Relaxed structures: Y23ScPd4Ni4

A second Sc atom was put on Y sites at different distances from the first, in Sc-doped Y6PdNi. All runs used one cell of 32 atoms, in which the atoms and the lattice relaxed.

Y23ScPd4Ni4 (Pm), relaxed in r2SCAN:
{"group": "Pm", "cell": {"a": 9.431, "b": 9.717, "c": 9.471, "beta": 94.07}, "sites": [["Ni", "1a", 0.1719, 0, 0.53], ["Ni", "1a", 0.2201, 0, 0.0776], ["Ni", "1a", 0.6731, 0, 0.0291], ["Ni", "1a", 0.7209, 0, 0.5777], ["Pd", "1b", 0.0618, 0.5, 0.1361], ["Pd", "1b", 0.1083, 0.5, 0.6872], ["Pd", "1b", 0.5769, 0.5, 0.6409], ["Pd", "1b", 0.6135, 0.5, 0.1891], ["Sc", "1b", 0.8435, 0.5, 0.7732], ["Y", "1a", 0.3064, 0, 0.8035], ["Y", "1a", 0.4457, 0, 0.4448], ["Y", "1a", 0.8059, 0, 0.3044], ["Y", "1a", 0.9463, 0, 0.9443], ["Y", "1b", 0.3368, 0.5, 0.2776], ["Y", "1b", 0.4757, 0.5, 0.9103], ["Y", "1b", 0.9696, 0.5, 0.4116], ["Y", "2c", 0.1381, 0.311, 0.9272], ["Y", "2c", 0.1458, 0.1799, 0.2891], ["Y", "2c", 0.3226, 0.3112, 0.6106], ["Y", "2c", 0.4604, 0.1789, 0.1031], ["Y", "2c", 0.6401, 0.3086, 0.4278], ["Y", "2c", 0.6492, 0.1821, 0.7875], ["Y", "2c", 0.8201, 0.3108, 0.1051], ["Y", "2c", 0.9613, 0.1812, 0.6052]]}

Y23ScPd4Ni4 (Pm), relaxed in PBEsol:
{"group": "Pm", "cell": {"a": 9.298, "b": 9.498, "c": 9.338, "beta": 94.43}, "sites": [["Ni", "1a", 0.1707, 0, 0.5276], ["Ni", "1a", 0.222, 0, 0.0785], ["Ni", "1a", 0.6714, 0, 0.0261], ["Ni", "1a", 0.7229, 0, 0.5788], ["Pd", "1b", 0.0599, 0.5, 0.1345], ["Pd", "1b", 0.1097, 0.5, 0.6891], ["Pd", "1b", 0.5754, 0.5, 0.6403], ["Pd", "1b", 0.6151, 0.5, 0.1907], ["Sc", "1b", 0.8441, 0.5, 0.7773], ["Y", "1a", 0.3082, 0, 0.8039], ["Y", "1a", 0.445, 0, 0.4431], ["Y", "1a", 0.8074, 0, 0.3044], ["Y", "1a", 0.9455, 0, 0.9421], ["Y", "1b", 0.3371, 0.5, 0.2799], ["Y", "1b", 0.473, 0.5, 0.9106], ["Y", "1b", 0.9674, 0.5, 0.4114], ["Y", "2c", 0.1422, 0.1821, 0.2878], ["Y", "2c", 0.1422, 0.3082, 0.9283], ["Y", "2c", 0.3218, 0.3093, 0.607], ["Y", "2c", 0.4618, 0.1811, 0.1068], ["Y", "2c", 0.6435, 0.3064, 0.4286], ["Y", "2c", 0.6452, 0.1842, 0.7863], ["Y", "2c", 0.8195, 0.3083, 0.1018], ["Y", "2c", 0.9624, 0.1833, 0.6086]]}

Y23ScPd4Ni4 (Pm), relaxed in r2SCAN+rVV10:
{"group": "Pm", "cell": {"a": 9.395, "b": 9.65, "c": 9.433, "beta": 94.03}, "sites": [["Ni", "1a", 0.1719, 0, 0.5304], ["Ni", "1a", 0.2196, 0, 0.0775], ["Ni", "1a", 0.6731, 0, 0.0293], ["Ni", "1a", 0.7204, 0, 0.5775], ["Pd", "1b", 0.0623, 0.5, 0.1363], ["Pd", "1b", 0.1082, 0.5, 0.6869], ["Pd", "1b", 0.5774, 0.5, 0.6409], ["Pd", "1b", 0.6133, 0.5, 0.1887], ["Sc", "1b", 0.8437, 0.5, 0.7747], ["Y", "1a", 0.3078, 0, 0.8037], ["Y", "1a", 0.4454, 0, 0.4436], ["Y", "1a", 0.8073, 0, 0.3044], ["Y", "1a", 0.9461, 0, 0.943], ["Y", "1b", 0.3372, 0.5, 0.2789], ["Y", "1b", 0.4743, 0.5, 0.9101], ["Y", "1b", 0.9684, 0.5, 0.4115], ["Y", "2c", 0.1384, 0.3103, 0.9274], ["Y", "2c", 0.1455, 0.1806, 0.289], ["Y", "2c", 0.3225, 0.3105, 0.6103], ["Y", "2c", 0.4605, 0.1796, 0.1034], ["Y", "2c", 0.6403, 0.3079, 0.4278], ["Y", "2c", 0.6489, 0.1826, 0.7874], ["Y", "2c", 0.8201, 0.3102, 0.1048], ["Y", "2c", 0.9613, 0.1818, 0.6056]]}

Y11ScPd2Ni2 (P1), close pair, relaxed in r2SCAN:
32
Lattice="0.0232 6.4282 6.9056 -0.0214 -6.4059 6.8851 9.6842 0.0331 0.0011" pbc="T T T"
Y 3.038 -0.432 1.437
Sc 6.646 -0.347 1.466
Pd 4.878 1.289 2.886
Y 9.648 -0.647 3.438
Y 4.839 -2.422 3.852
Ni 0.033 1.926 4.432
Y 2.997 0.437 4.9
Y 6.668 0.459 4.885
Y 1.76 -2.806 5.928
Y 7.915 -2.741 5.941
Y 1.749 3.627 5.917
Y 7.921 3.706 5.94
Pd 4.848 -1.393 6.447
Pd 4.992 5.192 6.447
Y 9.638 -5.679 6.925
Y 9.666 0.758 6.903
Y 4.832 2.498 7.3
Sc 4.866 -3.963 7.374
Ni 0.021 -1.905 7.882
Ni 9.688 4.542 7.884
Y 2.985 -0.428 8.356
Y 6.69 -0.39 8.368
Y 1.76 -3.627 9.337
Y 7.913 -3.615 9.349
Y 1.723 2.809 9.369
Y 7.918 2.909 9.351
Pd 4.823 1.3 9.831
Y 0.005 -0.7 10.354
Y 4.841 -2.416 10.752
Ni 9.647 1.954 11.339
Y 3.026 0.483 11.847
Y 6.688 0.553 11.841

Y11ScPd2Ni2 (P1), close pair, relaxed in PBEsol:
32
Lattice="0.0177 6.3191 6.8294 -0.0173 -6.297 6.809 9.4676 0.0261 0.0002" pbc="T T T"
Y 2.939 -0.454 1.444
Sc 6.532 -0.383 1.464
Pd 4.775 1.242 2.85
Y 9.436 -0.657 3.41
Y 4.739 -2.366 3.787
Ni 0.012 1.919 4.392
Y 2.921 0.457 4.864
Y 6.543 0.475 4.856
Y 1.742 -2.722 5.842
Y 1.725 3.599 5.838
Y 7.718 -2.674 5.854
Y 7.723 3.663 5.856
Pd 4.738 -1.359 6.369
Pd 4.858 5.12 6.373
Y 9.455 0.75 6.833
Y 9.427 -5.568 6.856
Y 4.721 2.435 7.206
Sc 4.756 -3.927 7.27
Ni 0.012 -1.894 7.801
Ni 9.458 4.451 7.803
Y 2.899 -0.449 8.283
Y 6.562 -0.415 8.291
Y 1.736 -3.594 9.222
Y 7.715 -3.583 9.226
Y 1.708 2.731 9.249
Y 7.725 2.813 9.228
Pd 4.714 1.258 9.723
Y 0.001 -0.697 10.251
Y 4.731 -2.366 10.623
Ni 9.446 1.945 11.218
Y 2.93 0.498 11.735
Y 6.559 0.558 11.721

Y11ScPd2Ni2 (P1), middle pair, relaxed in r2SCAN:
32
Lattice="0.0273 6.4332 6.9053 -0.027 -6.406 6.8803 9.6832 0.0404 0.0001" pbc="T T T"
Y 3.005 -0.414 1.45
Y 6.664 -0.386 1.46
Pd 4.821 1.336 2.915
Y 0.003 -0.709 3.466
Y 4.833 -2.454 3.91
Ni 9.665 1.952 4.426
Y 3.017 0.436 4.923
Y 6.679 0.484 4.924
Y 1.744 -2.796 5.94
Y 1.762 3.633 5.905
Y 7.96 3.691 5.911
Y 7.87 -2.721 5.962
Pd 4.87 5.168 6.38
Pd 4.976 -1.353 6.511
Y 9.637 -5.653 6.897
Y 9.656 0.75 6.926
Y 4.891 2.485 7.303
Sc 4.807 -3.929 7.365
Ni 9.65 -1.87 7.873
Ni 0.034 4.521 7.886
Y 3.016 -0.422 8.333
Sc 6.676 -0.358 8.372
Y 1.72 -3.617 9.342
Y 7.87 -3.528 9.329
Y 1.761 2.821 9.35
Y 7.958 2.83 9.368
Pd 4.881 1.265 9.797
Y 9.648 -0.628 10.317
Y 4.839 -2.374 10.688
Ni 0.043 1.938 11.339
Y 2.994 0.511 11.806
Y 6.671 0.528 11.799

Y11ScPd2Ni2 (P1), middle pair, relaxed in PBEsol:
32
Lattice="0.017 6.3244 6.8285 -0.0173 -6.2973 6.8034 9.4677 0.0256 -0.0003" pbc="T T T"
Y 2.913 -0.447 1.457
Y 6.544 -0.421 1.463
Pd 4.716 1.289 2.88
Y 0.001 -0.71 3.44
Y 4.728 -2.406 3.849
Ni 9.448 1.93 4.382
Y 2.933 0.449 4.89
Y 6.548 0.491 4.883
Y 1.736 3.602 5.82
Y 7.755 3.644 5.828
Y 1.731 -2.716 5.855
Y 7.684 -2.659 5.874
Pd 4.752 5.097 6.308
Pd 4.846 -1.327 6.431
Y 9.438 -5.555 6.829
Y 9.443 0.74 6.855
Y 4.772 2.423 7.209
Sc 4.704 -3.903 7.258
Ni 9.439 -1.863 7.79
Ni 0.025 4.427 7.804
Y 2.924 -0.443 8.262
Sc 6.553 -0.385 8.29
Y 1.71 -3.586 9.224
Y 7.685 -3.511 9.204
Y 1.732 2.736 9.234
Y 7.753 2.743 9.242
Pd 4.777 1.216 9.688
Y 9.436 -0.642 10.212
Y 4.74 -2.324 10.555
Ni 0.014 1.938 11.222
Y 2.911 0.522 11.694
Y 6.554 0.535 11.69

Y11ScPd2Ni2 (Pm), far pair, relaxed in r2SCAN:
{"group": "Pm", "cell": {"a": 9.388, "b": 9.679, "c": 9.454, "beta": 94.01}, "sites": [["Ni", "1a", 0.1731, 0, 0.5293], ["Ni", "1a", 0.2037, 0, 0.0706], ["Ni", "1a", 0.6782, 0, 0.029], ["Ni", "1a", 0.7207, 0, 0.5764], ["Pd", "1b", 0.0619, 0.5, 0.1343], ["Pd", "1b", 0.1087, 0.5, 0.6881], ["Pd", "1b", 0.5778, 0.5, 0.6408], ["Pd", "1b", 0.6149, 0.5, 0.1882], ["Sc", "1a", 0.9403, 0, 0.9492], ["Sc", "1b", 0.8441, 0.5, 0.7741], ["Y", "1a", 0.3051, 0, 0.8043], ["Y", "1a", 0.448, 0, 0.4448], ["Y", "1a", 0.8095, 0, 0.3029], ["Y", "1b", 0.3373, 0.5, 0.2772], ["Y", "1b", 0.4746, 0.5, 0.9105], ["Y", "1b", 0.971, 0.5, 0.4109], ["Y", "2c", 0.1355, 0.3062, 0.9277], ["Y", "2c", 0.1455, 0.18, 0.29], ["Y", "2c", 0.324, 0.311, 0.6102], ["Y", "2c", 0.4593, 0.1783, 0.1026], ["Y", "2c", 0.6419, 0.308, 0.4272], ["Y", "2c", 0.6518, 0.1804, 0.7892], ["Y", "2c", 0.8211, 0.3081, 0.1031], ["Y", "2c", 0.9623, 0.1797, 0.6091]]}

Y11ScPd2Ni2 (Pm), far pair, relaxed in PBEsol:
{"group": "Pm", "cell": {"a": 9.258, "b": 9.46, "c": 9.327, "beta": 94.3}, "sites": [["Ni", "1a", 0.1717, 0, 0.5272], ["Ni", "1a", 0.2061, 0, 0.0712], ["Ni", "1a", 0.6768, 0, 0.0265], ["Ni", "1a", 0.7227, 0, 0.5779], ["Pd", "1b", 0.0603, 0.5, 0.1329], ["Pd", "1b", 0.1104, 0.5, 0.6904], ["Pd", "1b", 0.5773, 0.5, 0.6407], ["Pd", "1b", 0.616, 0.5, 0.1892], ["Sc", "1a", 0.9394, 0, 0.9454], ["Sc", "1b", 0.845, 0.5, 0.7791], ["Y", "1a", 0.3071, 0, 0.8042], ["Y", "1a", 0.4472, 0, 0.4427], ["Y", "1a", 0.8104, 0, 0.3033], ["Y", "1b", 0.3373, 0.5, 0.2797], ["Y", "1b", 0.4713, 0.5, 0.9106], ["Y", "1b", 0.9689, 0.5, 0.4113], ["Y", "2c", 0.1395, 0.3034, 0.9286], ["Y", "2c", 0.1423, 0.1821, 0.2888], ["Y", "2c", 0.3231, 0.3091, 0.6067], ["Y", "2c", 0.4608, 0.1803, 0.1061], ["Y", "2c", 0.6447, 0.3061, 0.4277], ["Y", "2c", 0.6476, 0.1831, 0.7878], ["Y", "2c", 0.8207, 0.3057, 0.1005], ["Y", "2c", 0.963, 0.1821, 0.6118]]}

Y11ScPd2Ni2 (Pm), far pair, relaxed in r2SCAN+rVV10:
{"group": "Pm", "cell": {"a": 9.356, "b": 9.614, "c": 9.413, "beta": 93.97}, "sites": [["Ni", "1a", 0.1731, 0, 0.5296], ["Ni", "1a", 0.2029, 0, 0.0703], ["Ni", "1a", 0.6776, 0, 0.0292], ["Ni", "1a", 0.7203, 0, 0.5762], ["Pd", "1b", 0.0626, 0.5, 0.1346], ["Pd", "1b", 0.1088, 0.5, 0.6876], ["Pd", "1b", 0.5787, 0.5, 0.641], ["Pd", "1b", 0.6145, 0.5, 0.1875], ["Sc", "1a", 0.9396, 0, 0.9481], ["Sc", "1b", 0.8447, 0.5, 0.7756], ["Y", "1a", 0.3069, 0, 0.8044], ["Y", "1a", 0.4478, 0, 0.4438], ["Y", "1a", 0.8108, 0, 0.3028], ["Y", "1b", 0.3376, 0.5, 0.2786], ["Y", "1b", 0.473, 0.5, 0.9102], ["Y", "1b", 0.9695, 0.5, 0.4109], ["Y", "2c", 0.1358, 0.3055, 0.9277], ["Y", "2c", 0.1452, 0.1808, 0.2899], ["Y", "2c", 0.3241, 0.3104, 0.6099], ["Y", "2c", 0.4594, 0.179, 0.1029], ["Y", "2c", 0.642, 0.3072, 0.4272], ["Y", "2c", 0.6514, 0.181, 0.7891], ["Y", "2c", 0.8212, 0.3077, 0.1028], ["Y", "2c", 0.9624, 0.1802, 0.6094]]}
